Relaxed surfaces of CaCO3 (R-3c)

Miller indices refer to the conventional cell with roughly a = 5.0 Å, c = 17.0 Å. A slab's termination, or an adsorbate's site, needn't be the most stable one. Unless it was free, the lattice is the bulk crystal's, which may come from another functional.

A (10-17) slab (20 C, 20 Ca and 60 O atoms), relaxed in r2SCAN:
100
Lattice="10.0066 0 0 -2.5016 11.5846 0 0 0 25.6267" pbc="T T F"
O 1.238 5.271 7.446
O -0.989 5.146 7.583
O 3.919 5.324 7.753
C 0.077 5.751 7.799
Ca 2.435 7.137 8.063
O 6.08 5.543 8.308
C 4.911 5.973 8.283
O 0.13 6.919 8.389
O 1.048 1.722 8.647
Ca 2.462 3.722 8.608
O 5.81 1.039 8.795
O 4.599 7.147 8.788
O 8.834 1.992 8.929
Ca 7.642 4.102 8.979
C 0.038 2.371 9.104
O 3.839 1.97 9.281
C 5.145 1.982 9.305
O 1.88 8.817 9.64
O 6.53 9.615 9.639
Ca 7.686 0.085 9.667
O 0.271 3.487 9.726
O -1.237 9.796 9.824
O 5.727 2.995 9.868
Ca 2.34 0.323 10.002
C 7.578 10.221 10.031
C 2.458 9.802 10.237
O 3.74 9.856 10.322
Ca -0.194 7.824 10.445
O 3.042 4.97 10.557
O 7.438 11.375 10.621
O 8.414 5.431 10.81
Ca 5.268 8.004 10.782
O 1.74 10.733 10.774
C 2.602 5.984 11.222
C 7.45 6.177 11.219
O 6.248 5.767 11.262
O 1.335 6.201 11.293
O 7.699 7.41 11.531
O 7.118 1.015 11.709
Ca 4.874 4.011 11.789
O 3.424 6.759 11.838
O 1.708 1.478 11.937
Ca 0.154 4.232 11.922
C 7.537 2.112 12.246
O 8.793 2.373 12.243
O 3.81 2.003 12.43
C 2.557 2.286 12.458
Ca 5.158 0.121 12.742
O 0.339 8.66 12.668
O 6.705 2.9 12.817
O 5.803 9.165 12.81
Ca 9.852 0.359 12.885
O 2.162 3.405 12.959
C -0.055 9.778 13.168
O -1.308 10.061 13.197
O 3.715 9.691 13.384
C 4.972 9.953 13.381
Ca 2.348 7.832 13.704
O 0.794 10.587 13.69
O -0.922 5.306 13.788
Ca 7.634 8.053 13.838
O 5.39 11.05 13.918
O 4.809 4.654 14.096
O 1.166 5.864 14.334
C 5.058 5.887 14.408
C -0.101 6.081 14.404
O 6.26 6.297 14.365
Ca 7.24 4.06 14.845
O 4.094 6.634 14.817
O 0.761 1.331 14.853
O 5.07 0.69 15.006
O -0.54 7.095 15.069
Ca 2.696 4.241 15.181
O 8.768 2.208 15.305
C 0.044 2.263 15.39
Ca 2.663 0.157 15.624
C 4.93 1.844 15.595
O 3.739 2.269 15.803
O 6.781 9.07 15.758
O 2.23 8.577 15.901
Ca 7.324 0.395 15.96
O 5.978 2.449 15.987
O 0.621 3.247 15.987
O -1.337 10.094 16.346
C 7.364 10.083 16.322
C 2.464 9.694 16.523
Ca 4.866 7.963 16.648
O 3.675 10.073 16.698
O 7.909 4.918 16.838
O 6.698 11.025 16.831
Ca 0.04 8.342 17.019
O 1.454 10.343 16.98
O 2.372 5.145 17.238
C 7.597 6.092 17.343
O 6.428 6.522 17.319
Ca 0.066 4.927 17.564
C 2.425 6.313 17.828
O -1.417 6.74 17.873
O 3.491 6.919 18.044
O 1.264 6.793 18.18
